Relaxed structures: P63/mmc NiSb(10-10) on Fm-3m Au(111)

3 cells of NiSb(10-10) on 8 of Au(111), with [0001] along [1-21]; the film is strained by −1.0% and −1.3% in the plane and +1.2% along its normal. The learned potential PET-MAD placed the film on the substrate, for up to three pairs of terminations. DFT then relaxed up to 6 Å on each side of the interface, with the rest of the substrate held and the rest of the film rigid, and the same atoms of each slab alone.

The interface (40 Au, 24 Ni and 24 Sb atoms), relaxed in r2SCAN+rVV10:
88
Lattice="0 5.0357 0 -11.6294 0 0 0 0 38.4" pbc="T T F"
Au -11.628 1.676 7.179
Au -8.721 1.676 7.179
Au -5.813 1.676 7.179
Au -2.906 1.676 7.179
Au -10.174 4.194 7.179
Au -7.267 4.194 7.179
Au -4.359 4.194 7.179
Au -1.452 4.194 7.179
Au -10.176 2.514 9.607
Au -7.268 2.514 9.607
Au -4.361 2.514 9.607
Au -1.454 2.514 9.607
Au -8.722 5.032 9.607
Au -5.814 5.032 9.607
Au -2.907 5.032 9.607
Au 0 5.032 9.607
Au -10.176 0.839 11.978
Au -7.268 0.839 11.978
Au -4.361 0.839 11.978
Au -1.454 0.839 11.978
Au -8.722 3.357 11.978
Au -5.815 3.357 11.978
Au -2.907 3.357 11.978
Au 0 3.357 11.978
Au -2.904 1.648 14.331
Au -11.591 1.683 14.342
Au -5.848 1.684 14.343
Au -10.191 4.185 14.33
Au -7.247 4.185 14.33
Au -8.719 1.724 14.357
Au -4.333 4.208 14.352
Au -1.475 4.207 14.354
Au -8.716 0.071 16.602
Au -11.588 0.027 16.708
Au -5.845 0.029 16.706
Au -4.321 2.472 16.651
Au -1.483 2.469 16.651
Au -10.233 2.457 16.885
Au -7.202 2.456 16.891
Au -2.904 0.063 16.957
Sb -8.722 3.739 18.883
Sb -4.837 3.818 18.912
Sb -0.978 3.818 18.911
Ni -2.908 0.021 19.949
Ni -10.667 2.525 19.929
Ni -6.777 2.525 19.928
Ni -10.651 0.011 19.952
Ni -6.794 0.011 19.953
Ni -2.908 2.53 19.968
Sb -8.722 1.267 21.017
Sb -4.851 1.275 21.021
Sb -0.964 1.275 21.021
Sb -10.66 3.785 22.179
Sb -6.784 3.785 22.179
Sb -2.907 3.789 22.19
Ni -8.722 0.008 23.312
Ni -4.849 0.013 23.308
Ni -0.965 0.013 23.308
Ni -8.722 2.523 23.303
Ni -4.846 2.529 23.314
Ni -0.967 2.529 23.314
Sb -10.66 1.269 24.468
Sb -6.783 1.269 24.468
Sb -2.907 1.269 24.468
Sb -8.722 3.787 25.584
Sb -4.845 3.787 25.584
Sb -0.969 3.787 25.584
Ni -10.66 0.004 26.728
Ni -6.784 0.004 26.728
Ni -2.908 0.004 26.728
Ni -10.66 2.535 26.727
Ni -6.783 2.535 26.727
Ni -2.907 2.535 26.727
Sb -8.722 1.269 27.832
Sb -4.846 1.269 27.832
Sb -0.969 1.269 27.832
Sb -10.661 3.786 29.078
Sb -6.784 3.786 29.078
Sb -2.908 3.786 29.078
Ni -8.723 0.036 30.039
Ni -4.846 0.036 30.039
Ni -0.97 0.036 30.039
Ni -8.722 2.501 30.041
Ni -4.845 2.501 30.041
Ni -0.969 2.501 30.041
Sb -10.659 1.268 31.227
Sb -6.782 1.268 31.227
Sb -2.906 1.268 31.227

The strained slab of P63/mmc NiSb(10-10) alone (24 Ni and 24 Sb atoms), relaxed in r2SCAN+rVV10:
48
Lattice="0 5.0357 0 -11.6294 0 0 0 0 25.6" pbc="T T F"
Sb -8.721 3.785 6.606
Sb -4.844 3.786 6.606
Sb -0.968 3.786 6.606
Ni -10.659 2.558 7.774
Ni -6.783 2.558 7.774
Ni -2.907 2.558 7.774
Ni -10.659 5.013 7.774
Ni -6.782 5.013 7.774
Ni -2.906 5.013 7.774
Sb -8.721 1.268 8.733
Sb -4.845 1.268 8.733
Sb -0.968 1.268 8.733
Sb -10.659 3.786 9.98
Sb -6.782 3.786 9.98
Sb -2.906 3.786 9.98
Ni -8.72 0.013 11.096
Ni -4.844 0.013 11.096
Ni -0.968 0.013 11.096
Ni -8.721 2.522 11.096
Ni -4.845 2.523 11.096
Ni -0.968 2.522 11.096
Sb -10.659 1.268 12.242
Sb -6.783 1.268 12.242
Sb -2.906 1.268 12.242
Sb -8.721 3.786 13.358
Sb -4.844 3.786 13.358
Sb -0.968 3.786 13.358
Ni -10.659 0.003 14.502
Ni -6.783 0.003 14.502
Ni -2.907 0.003 14.502
Ni -10.659 2.534 14.502
Ni -6.782 2.534 14.502
Ni -2.906 2.534 14.502
Sb -8.721 1.268 15.606
Sb -4.845 1.268 15.606
Sb -0.968 1.268 15.606
Sb -10.66 3.785 16.852
Sb -6.783 3.785 16.852
Sb -2.907 3.785 16.852
Ni -8.722 0.035 17.813
Ni -4.846 0.035 17.813
Ni -0.969 0.035 17.813
Ni -8.721 2.5 17.815
Ni -4.844 2.5 17.815
Ni -0.968 2.5 17.815
Sb -10.658 1.267 19.001
Sb -6.781 1.267 19.001
Sb -2.905 1.267 19.001
